Relaxed point defects in Sn3GeO8 (Immm)

Each is one defect in a periodic cell, named by the atoms that it adds and removes. Nearby atoms may have rearranged, and its site needn't be the most stable one. Unless it was free, the lattice is the bulk crystal's, which may come from another functional.

One interstitial Cu atom (CuGe8O64Sn24, charge +1), loosely relaxed in r2SCAN:
97
Lattice="6.2385 6.609 -6.627 6.2385 6.609 6.627 6.2385 -6.609 -6.627" pbc="T T T"
Sn 10.89 -0.026 -9.934
O 12.482 1.266 -9.907
Ge 12.487 3.094 -9.826
O 11.023 3.265 -8.694
O 13.943 3.267 -8.687
O 7.92 0.026 -7.89
O 10.806 0.005 -7.867
Sn 7.818 -3.341 -6.672
O 12.479 4.624 -6.651
Sn 6.24 -6.603 -6.627
O 9.339 -1.954 -6.611
Ge 9.365 0.02 -6.62
Sn 12.48 0.016 -6.623
O 9.36 1.988 -6.624
O 12.481 2.014 -6.642
Sn 7.807 3.349 -6.634
Sn 10.927 3.32 -6.616
Sn 14.032 3.321 -6.611
O 9.375 4.674 -6.637
O 15.586 4.673 -6.637
O 7.898 0.049 -5.389
O 10.815 0.011 -5.38
O 7.905 6.617 -5.373
O 10.821 6.62 -5.38
O 14.137 6.616 -5.384
O 17.052 6.622 -5.377
Cu 6.137 -1.683 -4.813
O 4.794 -3.369 -4.567
O 7.678 -3.346 -4.556
O 4.777 3.337 -4.564
O 7.699 3.343 -4.568
O 11.033 3.328 -4.565
O 13.924 3.332 -4.561
Sn 9.37 -3.286 -3.324
O 3.156 -1.273 -3.317
O 9.332 -1.279 -3.32
Sn 10.92 0.003 -3.312
Sn 4.655 0.122 -3.261
Sn 7.822 0.097 -3.279
O 9.391 1.338 -3.317
O 6.244 1.42 -3.319
O 12.48 1.353 -3.322
Ge 6.24 3.345 -3.317
Sn 9.362 3.328 -3.335
Ge 12.479 3.318 -3.328
Sn 15.591 3.335 -3.326
O 6.237 5.268 -3.312
O 9.39 5.315 -3.312
O 12.478 5.29 -3.301
O 15.57 5.32 -3.314
Sn 7.828 6.574 -3.304
Sn 10.922 6.641 -3.331
Sn 14.034 6.641 -3.334
O 9.351 7.925 -3.32
O 15.603 7.929 -3.323
O 12.479 7.984 -3.292
O 6.237 -1.215 -3.023
O 4.772 3.327 -2.072
O 7.707 3.335 -2.075
O 11.027 3.31 -2.091
O 13.926 3.319 -2.082
O 11.019 9.941 -2.071
O 13.94 9.945 -2.073
O 10.803 6.638 -1.259
O 1.67 0.02 -1.239
O 7.919 0.05 -1.23
O 10.81 0.026 -1.242
O 4.558 0.061 -1.221
O 7.915 6.608 -1.239
Sn 10.895 3.248 -0.063
O 12.47 4.618 -0.07
Sn 12.485 6.709 -0.1
Ge 3.12 0.014 0.014
Sn 6.241 0.018 -0.008
Ge 9.357 0.01 0.006
O 3.134 1.967 0.014
O 6.241 2.023 0
O 9.335 1.962 0.005
O 12.481 2.005 -0.006
Sn 4.686 3.327 -0.002
Sn 7.791 3.334 -0.004
O 6.237 4.63 -0.011
O 9.385 4.652 0.017
Ge 9.358 6.627 0.008
O 9.359 8.595 0.007
O 12.48 8.676 -0.012
Sn 10.912 9.954 -0.004
O 12.477 11.24 -0.004
O 7.906 6.615 1.249
O 10.824 6.662 1.244
O 4.792 3.326 2.066
O 7.689 3.332 2.065
Ge 6.24 3.327 3.316
Sn 9.351 3.327 3.301
O 6.238 5.274 3.322
Sn 7.797 6.607 3.316
O 9.317 7.954 3.314

One interstitial Cu atom (CuGe8O64Sn24, charge +3), loosely relaxed in r2SCAN:
97
Lattice="6.2385 6.609 -6.627 6.2385 6.609 6.627 6.2385 -6.609 -6.627" pbc="T T T"
Sn 10.907 0.001 -9.957
Sn 9.345 -3.259 -9.9
O 12.483 1.334 -9.934
Ge 12.529 3.214 -9.849
Sn 9.295 3.267 -9.806
O 11.034 3.298 -8.703
O 13.943 3.352 -8.665
O 7.935 -0.041 -7.909
O 10.809 0.002 -7.885
O 9.343 1.961 -6.653
O 6.301 -4.639 -6.626
Sn 7.795 -3.269 -6.589
O 9.362 -1.959 -6.613
Ge 9.376 -0.001 -6.632
Sn 12.458 0.002 -6.632
O 6.239 2.013 -6.605
O 12.497 2.002 -6.647
Sn 7.799 3.326 -6.584
Sn 10.922 3.289 -6.609
Sn 14.026 3.338 -6.597
O 6.231 4.599 -6.6
O 9.372 4.647 -6.617
O 12.458 4.612 -6.621
O 15.606 4.646 -6.627
Ge 9.34 6.612 -6.575
Sn 12.495 6.612 -6.57
Ge 15.588 6.562 -6.649
O 7.885 -0.023 -5.415
O 10.808 0.023 -5.389
O 7.886 6.594 -5.383
O 10.804 6.63 -5.358
O 14.162 6.587 -5.387
O 17.056 6.64 -5.406
Cu 4.674 -1.645 -4.96
O 4.761 -3.389 -4.583
O 11.027 3.289 -4.569
O 7.665 -3.276 -4.522
O 4.777 3.283 -4.526
O 7.671 3.338 -4.542
O 13.946 3.327 -4.545
O 3.271 -1.293 -3.431
O 6.11 -1.313 -3.422
Sn 9.337 3.307 -3.357
Ge 12.492 3.309 -3.353
O 9.369 -1.301 -3.329
Sn 7.811 -0.023 -3.341
Sn 10.917 0.028 -3.331
O 9.341 1.308 -3.326
O 12.502 1.349 -3.323
O 6.314 1.396 -3.285
Ge 6.244 3.361 -3.281
O 6.224 5.277 -3.3
O 9.375 5.305 -3.306
O 12.46 5.277 -3.313
O 15.601 5.323 -3.328
Sn 7.811 6.581 -3.332
Sn 10.906 6.631 -3.318
Sn 14.034 6.598 -3.344
O 9.335 7.919 -3.281
O 15.591 7.911 -3.323
O 12.488 7.96 -3.276
Sn 9.373 9.918 -3.295
Ge 12.457 9.922 -3.299
Sn 4.692 0.275 -3.093
O 11.022 3.3 -2.146
O 4.782 3.25 -2.046
O 7.72 3.369 -2.037
O 13.895 3.369 -2.034
O 11.023 9.92 -2.046
O 13.896 9.963 -2.019
O 1.7 -0.057 -1.269
O 7.873 -0.057 -1.265
O 10.811 0.054 -1.257
O 7.888 6.569 -1.263
O 4.572 0.013 -1.154
O 10.8 6.621 -1.224
Sn 10.905 3.048 -0.205
Ge 9.303 6.705 -0.08
Sn 12.537 6.655 -0.118
O 9.283 1.921 -0.023
O 3.093 1.964 0.022
O 6.253 2 0.026
Sn 4.68 3.283 0.028
Sn 7.779 3.333 0.038
O 6.223 4.613 0.024
O 9.351 8.585 0.003
Sn 10.921 9.923 0.026
Sn 12.489 13.182 -0.032
O 9.481 4.628 0.123
O 12.325 4.607 0.133
O 7.928 6.589 1.22
O 10.83 6.705 1.284
O 4.785 3.288 2.087
O 7.711 3.335 2.112
O 6.234 5.27 3.307
Sn 7.799 6.581 3.286
O 9.292 7.953 3.323

One interstitial Cu atom (CuGe21O168Sn63, charge +2, atomic moments summing to 1 μB), loosely relaxed in r2SCAN:
253
Lattice="-6.2385 0 -13.2539 0 13.218 6.627 15.5963 -3.3045 -3.3135" pbc="T T T"
O 7.91 -0.009 -14.519
O 6.242 -1.994 -13.268
O 9.362 -1.963 -13.262
Ge 3.122 -0.003 -13.285
Sn 6.241 0.003 -13.29
Ge 9.359 -0.007 -13.271
O 6.239 1.999 -13.26
O 9.347 1.955 -13.259
Ge -3.137 -0.011 -13.193
Sn 0.019 -0.012 -13.191
O -4.588 -0.011 -11.998
O -1.666 -0.01 -11.975
O 1.691 -0.008 -12.008
O 4.574 0 -12.039
O 7.9 -0.004 -12.036
O -4.783 3.299 -11.194
O -1.453 3.286 -11.185
O 1.456 3.29 -11.188
O 4.789 3.29 -11.187
O 7.691 3.304 -11.185
O 6.235 -1.337 -9.95
O 9.358 -1.302 -9.954
Sn 4.679 0.008 -9.988
Sn 7.808 0.003 -9.99
Sn 10.913 0 -9.95
O 9.359 1.306 -9.951
O 3.129 -1.299 -9.935
Sn -1.568 -0.009 -9.914
Sn 1.568 -0.002 -9.949
O -3.124 1.289 -9.934
O 0.004 1.33 -9.94
O 3.121 1.299 -9.927
O 6.242 1.34 -9.925
Sn -3.122 3.281 -9.94
Ge 0.002 3.285 -9.942
Sn 3.126 3.298 -9.946
Ge 6.242 3.314 -9.941
Sn 9.358 3.306 -9.942
O 0.003 5.246 -9.949
O -3.126 5.28 -9.946
O 3.134 5.297 -9.935
O 6.237 5.27 -9.939
O 9.358 5.305 -9.931
Sn -4.684 6.58 -9.937
Sn -1.57 6.56 -9.936
Sn 1.573 6.574 -9.933
Sn 4.677 6.619 -9.936
Sn 7.802 6.61 -9.933
O -0.001 7.914 -9.916
O 3.103 7.913 -9.939
O 9.358 7.912 -9.928
O 6.24 7.957 -9.939
O -4.789 3.301 -8.704
O -1.451 3.291 -8.699
O 1.458 3.305 -8.7
O 4.787 3.308 -8.695
O 7.693 3.309 -8.695
O 11.024 3.306 -8.696
O -1.445 9.903 -8.683
O 1.458 9.931 -8.689
O 4.781 9.918 -8.711
O 7.694 9.918 -8.709
O -1.663 -0.004 -7.857
O 1.663 -0.019 -7.878
O 4.565 0.01 -7.883
O 7.926 -0.022 -7.911
O 10.811 -0.001 -7.88
O -4.572 6.606 -7.873
O -1.668 6.606 -7.873
O 1.662 6.608 -7.868
O 4.569 6.622 -7.868
O 7.907 6.612 -7.865
O 10.815 6.612 -7.847
Ge 3.093 0.111 -6.694
Sn 6.279 0.058 -6.738
Sn 4.687 9.923 -6.655
Sn 14.033 -3.297 -6.626
O 9.349 -1.954 -6.616
O 12.471 -2.001 -6.626
Sn -0.009 0.005 -6.613
Ge 9.373 0.01 -6.636
Sn 12.482 -0.001 -6.64
O -3.122 1.956 -6.628
O 0.017 2.001 -6.63
O 3.12 1.999 -6.65
O 6.239 2.034 -6.633
O 9.348 1.962 -6.63
O 12.479 1.997 -6.63
Sn -1.558 3.293 -6.631
Sn 1.546 3.34 -6.636
Sn 7.804 3.335 -6.629
Sn 10.924 3.301 -6.627
Sn 4.689 3.352 -6.633
O -3.117 4.643 -6.628
O -0.016 4.615 -6.634
O 6.245 4.634 -6.621
O 3.116 4.667 -6.618
O 9.369 4.655 -6.622
Ge -3.122 6.6 -6.625
Sn -0.007 6.613 -6.623
Ge 3.117 6.628 -6.625
Sn 6.24 6.633 -6.627
Ge 9.355 6.616 -6.613
O -3.122 8.574 -6.642
O -0.001 8.613 -6.64
O 3.115 8.583 -6.626
O 6.242 8.625 -6.632
O 9.352 8.57 -6.62
Sn -4.688 9.912 -6.58
Sn -1.558 9.905 -6.577
Sn 1.551 9.916 -6.617
Sn 7.799 9.922 -6.646
Sn 10.915 9.903 -6.607
O -3.114 11.25 -6.617
O -0.009 11.213 -6.63
O 3.112 11.257 -6.634
O -1.666 0.006 -5.375
O 1.702 -0.004 -5.397
O 7.877 -0.011 -5.416
O 10.81 0.003 -5.393
O 4.586 0.145 -5.376
O -1.669 6.623 -5.381
O 1.662 6.623 -5.38
O 4.572 6.628 -5.381
O 7.902 6.613 -5.374
O 10.806 6.617 -5.364
O -1.446 3.294 -4.566
O 1.458 3.319 -4.568
O 4.783 3.305 -4.557
O 7.691 3.333 -4.561
O 11.024 3.301 -4.56
O 1.429 9.922 -4.557
O 4.785 9.924 -4.593
O 7.706 9.923 -4.57
O -1.454 9.914 -4.527
O 11.021 9.907 -4.545
O 6.143 -1.309 -3.389
Sn 3.101 9.926 -3.375
Ge 6.257 9.925 -3.374
O 9.347 -1.31 -3.343
O 12.472 -1.345 -3.33
Sn 1.571 -0.025 -3.323
Sn 7.8 -0.011 -3.34
Sn 10.913 0.005 -3.332
Sn 14.04 -0.007 -3.33
O 0.021 1.332 -3.327
O 3.074 1.342 -3.299
O 9.344 1.3 -3.334
O 12.479 1.341 -3.319
O 6.286 1.393 -3.302
Ge 0.001 3.306 -3.32
Sn 9.362 3.307 -3.315
Ge 12.477 3.304 -3.314
Sn 3.109 3.357 -3.318
Ge 6.251 3.365 -3.313
O 0 5.272 -3.326
O 3.131 5.339 -3.307
O 6.227 5.288 -3.299
O 9.361 5.31 -3.31
O 12.475 5.267 -3.306
Sn -1.565 6.61 -3.309
Sn 1.558 6.622 -3.31
Sn 4.678 6.647 -3.319
Sn 7.81 6.615 -3.311
Sn 10.914 6.616 -3.3
O -3.119 7.913 -3.307
O 3.112 7.934 -3.303
O 9.355 7.924 -3.291
O 0 7.964 -3.292
O 6.251 7.971 -3.32
O 12.483 7.954 -3.297
Sn -3.122 9.91 -3.28
Ge -0.002 9.917 -3.28
Sn 9.357 9.92 -3.3
Ge 12.471 9.911 -3.305
O -3.123 11.907 -3.299
O 0.007 11.875 -3.303
Sn 4.686 0.221 -3.119
O 4.786 9.913 -2.153
O -1.449 3.297 -2.082
O 1.453 3.321 -2.075
O 4.78 3.266 -2.074
O 7.696 3.334 -2.07
O 11.022 3.298 -2.07
O 13.93 3.307 -2.067
O 1.481 9.939 -2.05
O 11.019 9.919 -2.059
O 7.665 9.955 -2.061
O -1.447 9.923 -2.043
O 1.693 -0.041 -1.253
O 7.878 -0.026 -1.262
O 10.804 -0.01 -1.27
O 4.573 0.001 -1.16
O -1.663 6.615 -1.242
O 1.662 6.58 -1.243
O 4.578 6.647 -1.239
O 7.906 6.592 -1.24
O 10.806 6.617 -1.234
O 14.145 6.607 -1.235
Sn 4.671 9.696 -0.193
O 3.108 1.942 0.007
O 0.003 1.989 -0.025
O 6.246 1.981 -0.009
O 9.357 1.95 -0.021
Sn 1.549 3.296 -0.004
Sn 4.68 3.267 0.008
Sn 7.8 3.294 -0.004
Sn 10.924 3.302 -0.003
Sn 14.029 3.309 0
O -0.002 4.603 -0.005
O 3.131 4.625 -0.013
O 6.227 4.576 -0.006
O 9.359 4.642 0.012
O 12.475 4.612 0.004
Ge 3.108 6.549 0
Sn -0.003 6.606 0.004
Sn 6.25 6.559 0.002
Ge 9.358 6.608 0.006
Sn 12.472 6.61 0.01
O 3.073 8.521 -0.009
O 0.015 8.614 0.022
O 6.284 8.574 -0.015
O 9.337 8.582 0.013
O 12.483 8.609 -0.003
Sn -1.554 9.908 0.019
Sn 1.559 9.925 0.028
Sn 7.788 9.941 0.007
Sn 10.92 9.905 -0.002
O 0.011 11.223 0.029
O 3.218 11.224 0.08
O 6.129 11.216 0.071
O 1.668 6.58 1.248
O 4.577 6.609 1.243
O 7.9 6.595 1.253
O 10.804 6.619 1.252
O 14.143 6.61 1.252
Cu 4.687 11.568 1.66
O 4.776 9.771 2.063
O 1.481 9.926 2.103
O 7.655 9.918 2.083
O 11.024 9.907 2.061
O 13.935 9.908 2.059
O 3.231 11.917 3.242
O 3.12 7.88 3.318
O 0.01 7.953 3.317
Ge -0.015 9.905 3.323
Sn 9.367 9.909 3.296
Ge 12.483 9.916 3.304
O 0.01 11.869 3.303
Ge 6.266 9.801 3.383
Sn 3.081 9.857 3.423
O 1.434 9.937 4.596
Sn 0.001 13.212 6.612

One interstitial Ag atom (AgGe8O64Sn24, charge +1), loosely relaxed in r2SCAN:
97
Lattice="6.2385 6.609 -6.627 6.2385 6.609 6.627 6.2385 -6.609 -6.627" pbc="T T T"
O 9.321 -1.281 -9.882
Sn 10.865 0.037 -9.922
O 12.449 1.361 -9.92
Ge 12.467 3.261 -9.939
O 10.99 3.328 -8.69
O 13.943 3.268 -8.7
O 7.914 0.001 -7.871
O 10.793 0.014 -7.854
Sn 7.787 3.318 -6.662
O 15.537 4.675 -6.653
Sn 7.797 -3.34 -6.633
O 9.34 -1.961 -6.61
Ge 9.348 0.007 -6.604
Sn 12.463 0.008 -6.612
O 9.333 1.969 -6.6
O 12.452 2.005 -6.632
Sn 10.903 3.319 -6.62
Sn 14.018 3.286 -6.629
O 6.25 4.629 -6.64
O 9.327 4.646 -6.563
O 12.473 4.606 -6.618
Ge 9.336 6.601 -6.571
Ge 15.585 6.622 -6.604
O 7.856 0.02 -5.367
O 10.798 0.01 -5.368
O 7.884 6.647 -5.352
O 10.813 6.62 -5.355
O 14.128 6.631 -5.358
O 17.037 6.619 -5.365
Ag 5.662 1.739 -4.675
O 7.689 -3.36 -4.572
O 4.757 -3.328 -4.556
O 11.017 3.311 -4.553
O 13.909 3.295 -4.556
O 4.676 3.68 -4.611
O 7.653 3.36 -4.543
Sn 9.349 -3.299 -3.354
O 6.259 -1.456 -3.331
O 9.377 -1.313 -3.335
Sn 7.817 -0.077 -3.259
Sn 10.91 0.018 -3.3
O 3.199 1.291 -3.312
O 9.327 1.304 -3.301
O 12.464 1.364 -3.297
Sn 9.36 3.31 -3.319
Ge 12.462 3.308 -3.303
Sn 15.564 3.322 -3.322
O 9.327 5.319 -3.317
O 12.47 5.256 -3.275
Sn 10.91 6.591 -3.313
Sn 14.009 6.618 -3.312
Sn 7.828 6.702 -3.285
O 9.397 7.935 -3.292
O 15.558 7.919 -3.297
O 12.455 7.959 -3.284
Sn 15.57 9.894 -3.321
Sn 4.653 -0.213 -3.16
Ge 6.273 3.611 -3.192
O 6.253 5.41 -3.247
O 6.247 1.084 -2.782
O 11.005 3.31 -2.062
O 13.928 3.279 -2.069
O 4.793 3.368 -2.093
O 7.7 3.37 -2.051
O 13.915 9.93 -2.083
O 11.007 9.974 -2.12
O 4.52 -0.112 -1.157
O 1.664 0.012 -1.225
O 7.933 -0.048 -1.198
O 10.804 -0.02 -1.232
O 7.904 6.647 -1.224
O 10.786 6.584 -1.245
O 12.442 8.624 -0.182
Sn 12.48 6.539 -0.096
Sn 10.875 10.041 -0.114
Sn 6.241 0.004 0.004
Sn 12.467 0.017 0.007
O 3.135 1.955 -0.016
O 6.219 2.005 -0.01
O 9.338 1.96 -0.006
O 12.454 2.001 -0.007
Sn 4.675 3.318 0.003
Sn 7.777 3.299 0.02
Sn 10.896 3.302 0.006
O 6.232 4.618 -0.022
O 9.329 4.641 0.008
O 12.481 4.565 -0.014
Ge 9.345 6.599 0.016
O 9.397 8.587 0.044
O 10.808 6.465 1.254
O 7.896 6.638 1.258
O 4.787 3.312 2.052
O 7.671 3.289 2.065
Ge 6.232 3.326 3.295
O 6.244 5.294 3.298
O 9.277 5.272 3.318
Sn 7.799 6.662 3.328

One interstitial Ag atom (AgGe8O64Sn24, charge +3), loosely relaxed in r2SCAN:
97
Lattice="6.2385 6.609 -6.627 6.2385 6.609 6.627 6.2385 -6.609 -6.627" pbc="T T T"
Sn 10.917 0.018 -9.957
O 9.37 1.296 -9.952
O 12.471 1.35 -9.929
Sn 9.353 3.265 -9.922
Ge 12.49 3.257 -9.919
Sn 9.295 -3.25 -9.793
O 13.966 3.256 -8.68
O 11.025 3.379 -8.685
O 7.958 0.027 -7.922
O 10.822 0 -7.887
O 9.354 -1.958 -6.658
O 15.53 4.7 -6.65
O 6.241 -4.597 -6.622
Sn 7.811 -3.325 -6.595
O 6.254 -2.018 -6.618
Ge 9.387 0.007 -6.637
Sn 12.469 0 -6.631
O 9.374 1.962 -6.625
O 12.476 1.998 -6.619
Sn 7.809 3.273 -6.616
Sn 10.931 3.324 -6.61
Sn 14.03 3.281 -6.603
O 9.342 4.645 -6.589
O 12.503 4.608 -6.598
O 6.319 4.65 -6.627
Ge 9.343 6.608 -6.572
Sn 12.505 6.605 -6.565
O 7.884 0.037 -5.423
O 10.815 -0.013 -5.393
O 7.895 6.644 -5.379
O 10.811 6.604 -5.356
O 14.173 6.645 -5.389
O 17.064 6.594 -5.405
Ag 4.688 1.653 -4.97
O 7.68 -3.342 -4.557
O 11.033 3.317 -4.553
O 4.79 3.528 -4.574
O 4.784 -3.288 -4.541
O 7.655 3.265 -4.532
O 13.969 3.265 -4.523
Sn 9.345 -3.301 -3.38
Sn 14.042 6.632 -3.352
O 6.321 -1.401 -3.297
O 9.349 -1.304 -3.346
Sn 7.82 0.022 -3.342
Sn 10.922 -0.019 -3.336
O 3.227 1.287 -3.286
O 6.136 1.288 -3.33
O 9.375 1.306 -3.324
O 12.476 1.345 -3.32
Sn 9.381 3.305 -3.314
Ge 12.463 3.299 -3.309
O 6.264 5.314 -3.299
O 9.339 5.306 -3.3
O 12.499 5.263 -3.296
O 15.599 5.325 -3.324
Sn 10.919 6.589 -3.326
Sn 7.822 6.662 -3.335
O 9.392 7.922 -3.295
O 12.47 7.95 -3.314
Ge 6.309 3.458 -3.213
Sn 4.691 -0.295 -3.061
O 11.033 9.956 -2.188
O 4.81 3.337 -2.083
O 11.028 3.31 -2.059
O 13.912 9.883 -2.063
O 7.72 3.284 -2.047
O 13.89 3.282 -2.025
O 10.824 -0.075 -1.261
O 1.697 0.031 -1.257
O 7.884 0.046 -1.264
O 7.89 6.632 -1.273
O 10.806 6.576 -1.238
O 4.579 -0.044 -1.131
Sn 10.921 10.207 -0.259
Sn 12.556 6.556 -0.152
Ge 9.303 6.469 -0.108
Ge 9.359 0.049 -0.027
Sn 12.496 0.043 -0.025
O 3.143 1.964 -0.013
O 6.223 1.991 -0.021
O 9.38 1.958 -0.021
Sn 4.695 3.323 0.005
Sn 7.79 3.256 0.014
Sn 10.934 3.294 0.011
O 6.272 4.608 -0.02
O 9.347 4.607 -0.023
O 9.473 8.611 0.011
O 12.383 8.629 -0.032
O 7.955 6.649 1.212
O 10.824 6.388 1.255
O 4.798 3.311 2.036
O 7.716 3.273 2.059
Ge 6.268 3.307 3.25
O 6.27 5.27 3.269
O 9.291 5.266 3.309
Sn 7.802 6.643 3.295

One interstitial Ag atom (AgGe8O64Sn24, charge +2, atomic moments summing to 0.9 μB), loosely relaxed in r2SCAN:
97
Lattice="6.2385 6.609 -6.627 6.2385 6.609 6.627 6.2385 -6.609 -6.627" pbc="T T T"
O 9.347 -1.275 -9.923
Sn 10.918 0.005 -9.948
O 9.375 1.301 -9.947
O 12.469 1.353 -9.934
Sn 9.356 3.274 -9.936
Ge 12.488 3.268 -9.929
Sn 9.318 -3.249 -9.831
O 13.955 3.267 -8.694
O 11.024 3.363 -8.691
O 7.944 0.021 -7.904
O 10.821 -0.004 -7.877
O 6.313 4.643 -6.65
O 15.541 4.695 -6.653
Sn 6.255 -6.577 -6.638
O 6.238 -4.604 -6.626
Sn 7.811 -3.332 -6.611
O 6.266 -2.028 -6.649
O 9.353 -1.961 -6.642
Ge 9.379 0.003 -6.632
O 9.375 1.958 -6.626
O 12.474 1.994 -6.624
Sn 7.807 3.271 -6.629
Sn 10.93 3.318 -6.618
Sn 14.036 3.275 -6.619
O 9.343 4.639 -6.59
O 12.505 4.601 -6.606
Ge 9.345 6.601 -6.577
Sn 12.504 6.599 -6.574
O 7.883 0.035 -5.41
O 10.815 -0.013 -5.387
O 7.898 6.638 -5.37
O 10.814 6.601 -5.359
O 14.167 6.641 -5.381
O 17.064 6.592 -5.395
Ag 4.688 1.653 -4.973
O 4.786 -3.287 -4.551
O 7.682 -3.336 -4.566
O 11.036 3.318 -4.559
O 4.802 3.614 -4.551
O 7.66 3.274 -4.544
O 13.968 3.27 -4.537
Sn 9.345 -3.293 -3.373
O 6.309 -1.391 -3.294
O 9.346 -1.295 -3.341
Sn 7.815 0.031 -3.328
Sn 10.922 -0.013 -3.328
O 6.176 1.304 -3.268
O 9.377 1.311 -3.321
O 12.475 1.348 -3.319
Sn 9.376 3.31 -3.322
Ge 12.471 3.303 -3.313
O 6.277 5.321 -3.264
O 9.343 5.311 -3.309
O 12.499 5.266 -3.305
Sn 10.921 6.594 -3.324
Sn 14.04 6.639 -3.336
Sn 7.823 6.663 -3.319
O 9.391 7.928 -3.3
O 12.469 7.958 -3.315
O 3.196 1.29 -3.24
Ge 6.29 3.445 -3.234
Sn 4.69 -0.246 -3.096
O 11.032 9.974 -2.177
O 4.803 3.34 -2.07
O 7.715 3.292 -2.06
O 11.029 3.31 -2.069
O 13.922 9.893 -2.077
O 13.907 3.286 -2.042
O 10.825 -0.058 -1.255
O 7.896 0.037 -1.252
O 7.896 6.623 -1.261
O 10.809 6.573 -1.25
O 1.688 0.022 -1.243
O 4.579 -0.061 -1.143
Sn 10.922 10.16 -0.225
O 9.335 4.594 -0.055
Ge 9.322 6.473 -0.086
Sn 12.533 6.555 -0.117
O 9.434 8.606 -0.05
O 12.415 8.625 -0.08
Ge 9.361 0.038 -0.018
O 3.143 1.957 -0.005
O 6.221 1.986 -0.019
O 9.382 1.953 -0.013
Sn 4.693 3.32 0.004
Sn 7.789 3.252 -0.001
Sn 10.934 3.302 0.001
O 6.268 4.604 -0.012
Sn 6.236 6.604 0.002
O 10.811 6.303 1.231
O 7.951 6.639 1.224
O 4.796 3.314 2.039
O 7.712 3.278 2.05
Ge 6.265 3.314 3.257
O 6.268 5.275 3.271
O 9.298 5.272 3.33
Sn 7.804 6.644 3.308

One interstitial P atom (Ge8O64PSn24, charge -1), relaxed in r2SCAN:
97
Lattice="6.2385 6.609 -6.627 6.2385 6.609 6.627 6.2385 -6.609 -6.627" pbc="T T T"
O 9.399 -1.323 -9.949
Sn 10.875 0.137 -9.943
O 12.479 1.449 -9.937
O 10.986 3.311 -8.708
O 13.933 3.366 -8.712
O 7.879 -0.022 -7.879
O 10.792 0.014 -7.905
O 9.368 -1.999 -6.687
O 12.461 1.978 -6.675
Sn 7.796 3.325 -6.663
Sn 10.901 3.279 -6.658
Sn 14.009 3.296 -6.66
O 12.449 4.591 -6.661
O 9.365 4.652 -6.685
O 6.222 -4.629 -6.592
Sn 7.769 -3.311 -6.595
O 6.21 -2.016 -6.582
Ge 9.344 -0.024 -6.636
O 9.329 1.939 -6.626
O 15.604 4.614 -6.568
Sn 6.215 6.583 -6.601
Ge 9.332 6.58 -6.619
Sn 12.46 6.581 -6.64
Ge 15.581 6.587 -6.626
O 6.256 1.988 -6.494
O 6.174 4.561 -6.449
O 7.912 -0.091 -5.382
O 10.807 -0.03 -5.399
O 7.894 6.61 -5.356
O 10.819 6.628 -5.379
O 14.118 6.597 -5.382
O 17.03 6.633 -5.354
O 4.507 2.968 -4.556
O 11.056 3.302 -4.598
O 13.829 3.336 -4.605
O 7.971 3.571 -4.629
O 4.746 -3.307 -4.548
O 7.694 -3.253 -4.544
O 6.835 1.519 -3.36
Ge 6.211 -3.251 -3.314
O 6.169 -1.313 -3.319
O 9.436 -1.334 -3.32
Sn 7.855 -0.156 -3.317
Sn 4.507 -0.019 -3.311
Sn 10.915 0.033 -3.316
O 9.372 1.294 -3.309
O 12.44 1.365 -3.31
P 5.405 2.206 -3.321
Sn 9.513 3.301 -3.313
Ge 12.443 3.299 -3.316
Sn 15.352 3.305 -3.311
Ge 6.761 3.853 -3.324
O 12.471 5.24 -3.324
O 9.376 5.358 -3.313
O 6.282 5.539 -3.319
Sn 10.945 6.596 -3.313
Sn 14.028 6.565 -3.317
Sn 7.875 6.799 -3.313
O 12.49 7.948 -3.312
O 15.519 7.934 -3.31
O 9.448 7.972 -3.306
Ge 12.459 9.877 -3.318
O 4.513 2.988 -2.079
O 11.029 9.89 -2.059
O 13.898 9.924 -2.065
O 11.058 3.314 -2.032
O 13.826 3.351 -2.023
O 7.959 3.561 -2.009
O 7.903 -0.087 -1.255
O 7.892 6.602 -1.271
O 1.6 -0.088 -1.228
O 4.529 -0.027 -1.232
O 10.809 -0.04 -1.234
O 10.824 6.62 -1.249
O 6.173 4.559 -0.168
O 6.254 1.986 -0.149
O 9.305 8.526 -0.067
O 9.329 1.941 -0.016
Sn 4.644 3.223 0.025
Sn 7.794 3.322 0.028
Sn 10.9 3.282 0.029
Sn 6.216 6.581 -0.027
Ge 9.335 6.581 -0.009
Sn 12.463 6.583 0.013
Sn 10.884 9.836 -0.032
O 3.064 1.916 0.052
O 9.361 4.653 0.059
O 7.842 6.536 1.227
O 10.77 6.594 1.233
O 4.786 3.268 2.053
O 7.66 3.304 2.059
Sn 3.132 3.318 3.313
Sn 9.323 3.304 3.312
O 6.167 5.217 3.303
O 9.269 5.276 3.307
Sn 7.685 6.543 3.312
O 9.074 7.902 3.327
